Relaxed structures from a DFT study of these cases:
- Al in place of one Pd atom in the top plane of the Pd(100) surface
- Al in place of one Pd atom 1.9 Å below the Pd(100) surface
- Al in place of one Pd atom 3.9 Å below the Pd(100) surface

They can include metastable forms, forms that only their symmetry keeps from distorting, and reference structures, such as a clean host or a free molecule. Many lattices were held, and may come from another functional. Learned potentials proposed many of the starting structures, and made any amorphous part.

A slab (1 Al and 47 Pd atoms), relaxed in rev-vdW-DF2 with the first 16 atoms held:
48
Lattice="7.8173 0 0 0 7.8173 0 0 0 23.3" pbc="T T F"
Pd 0 0 5.5
Pd 3.909 0 5.5
Pd 1.954 1.954 5.5
Pd 5.863 1.954 5.5
Pd 0 3.909 5.5
Pd 3.909 3.909 5.5
Pd 1.954 5.863 5.5
Pd 5.863 5.863 5.5
Pd 1.954 0 7.454
Pd 5.863 0 7.454
Pd 0 1.954 7.454
Pd 3.909 1.954 7.454
Pd 1.954 3.909 7.454
Pd 5.863 3.909 7.454
Pd 0 5.863 7.454
Pd 3.909 5.863 7.454
Pd 3.909 0 9.399
Pd 7.816 0 9.399
Pd 1.954 1.955 9.398
Pd 5.863 1.962 9.408
Pd 3.916 3.909 9.408
Pd 7.809 3.909 9.408
Pd 1.954 5.862 9.398
Pd 5.863 5.855 9.408
Pd 1.955 0 11.35
Pd 5.863 0 11.348
Pd 1.954 3.909 11.347
Pd -0.001 1.954 11.361
Pd 3.909 1.954 11.361
Pd 5.863 3.909 11.397
Pd 0 5.863 11.361
Pd 3.909 5.863 11.361
Pd 0 0 13.31
Pd 3.909 0 13.31
Pd 1.954 1.955 13.307
Pd 5.863 1.951 13.344
Pd 0.004 3.909 13.342
Pd 3.905 3.909 13.343
Pd 1.954 5.863 13.307
Pd 5.863 5.866 13.344
Al 1.954 0 15.028
Pd 5.863 3.908 15.248
Pd 5.863 0 15.26
Pd 0.081 1.877 15.278
Pd 3.829 1.877 15.278
Pd 1.954 3.909 15.259
Pd 0.08 5.941 15.278
Pd 3.828 5.941 15.278

A slab (1 Al and 47 Pd atoms), relaxed in rev-vdW-DF2 with the first 16 atoms held:
48
Lattice="7.8173 0 0 0 7.8173 0 0 0 23.3" pbc="T T F"
Pd 0 0 5.5
Pd 3.909 0 5.5
Pd 1.954 1.954 5.5
Pd 5.863 1.954 5.5
Pd 0 3.909 5.5
Pd 3.909 3.909 5.5
Pd 1.954 5.863 5.5
Pd 5.863 5.863 5.5
Pd 1.954 0 7.454
Pd 5.863 0 7.454
Pd 0 1.954 7.454
Pd 3.909 1.954 7.454
Pd 1.954 3.909 7.454
Pd 5.863 3.909 7.454
Pd 0 5.863 7.454
Pd 3.909 5.863 7.454
Pd 0 0 9.389
Pd 3.909 0 9.402
Pd 1.951 1.951 9.41
Pd 5.867 1.951 9.41
Pd 0 3.909 9.402
Pd 3.909 3.909 9.42
Pd 1.951 5.867 9.41
Pd 5.867 5.867 9.41
Pd 1.923 0.001 11.381
Pd 5.895 0 11.381
Pd 0 1.924 11.381
Pd 3.909 1.942 11.363
Pd 1.941 3.909 11.363
Pd 5.876 3.909 11.363
Pd 0 5.895 11.38
Pd 3.908 5.877 11.363
Pd 3.908 0.001 13.312
Pd 1.926 1.928 13.302
Pd 5.889 1.928 13.302
Pd 3.908 3.909 13.279
Pd 7.816 3.909 13.312
Pd 1.926 5.89 13.301
Pd 5.889 5.89 13.302
Al 0 0 13.352
Pd 1.916 0 15.215
Pd 5.899 0 15.215
Pd 7.816 1.917 15.215
Pd 3.906 1.956 15.211
Pd 1.953 3.909 15.21
Pd 5.859 3.91 15.211
Pd 3.905 5.862 15.21
Pd 7.816 5.9 15.215

A slab (1 Al and 47 Pd atoms), relaxed in rev-vdW-DF2 with the first 16 atoms held:
48
Lattice="7.8173 0 0 0 7.8173 0 0 0 23.3" pbc="T T F"
Pd 0 0 5.5
Pd 3.909 0 5.5
Pd 1.954 1.954 5.5
Pd 5.863 1.954 5.5
Pd 0 3.909 5.5
Pd 3.909 3.909 5.5
Pd 1.954 5.863 5.5
Pd 5.863 5.863 5.5
Pd 1.954 0 7.454
Pd 5.863 0 7.454
Pd 0 1.954 7.454
Pd 3.909 1.954 7.454
Pd 1.954 3.909 7.454
Pd 5.863 3.909 7.454
Pd 0 5.863 7.454
Pd 3.909 5.863 7.454
Pd 0.026 0 9.416
Pd 3.883 0 9.417
Pd 1.954 1.93 9.416
Pd 5.863 1.949 9.408
Pd 0.005 3.909 9.408
Pd 3.904 3.909 9.408
Pd 1.955 5.888 9.416
Pd 5.863 5.869 9.408
Pd 5.863 0.001 11.347
Pd 0.032 1.923 11.346
Pd 3.876 1.923 11.346
Pd 1.955 3.91 11.347
Pd 0.033 5.896 11.346
Pd 3.876 5.896 11.347
Al 1.954 0.001 11.36
Pd 5.863 3.91 11.35
Pd 0.029 0.001 13.277
Pd 3.88 0.001 13.277
Pd 1.954 1.926 13.277
Pd 5.863 1.944 13.274
Pd 0.012 3.91 13.275
Pd 3.896 3.91 13.275
Pd 1.954 5.894 13.278
Pd 5.863 5.876 13.274
Pd 5.863 0 15.229
Pd 3.911 1.956 15.21
Pd 7.815 1.956 15.21
Pd 1.954 3.91 15.229
Pd 5.862 3.911 15.19
Pd 3.91 5.864 15.21
Pd 7.816 5.863 15.21
Pd 1.954 0.002 15.252
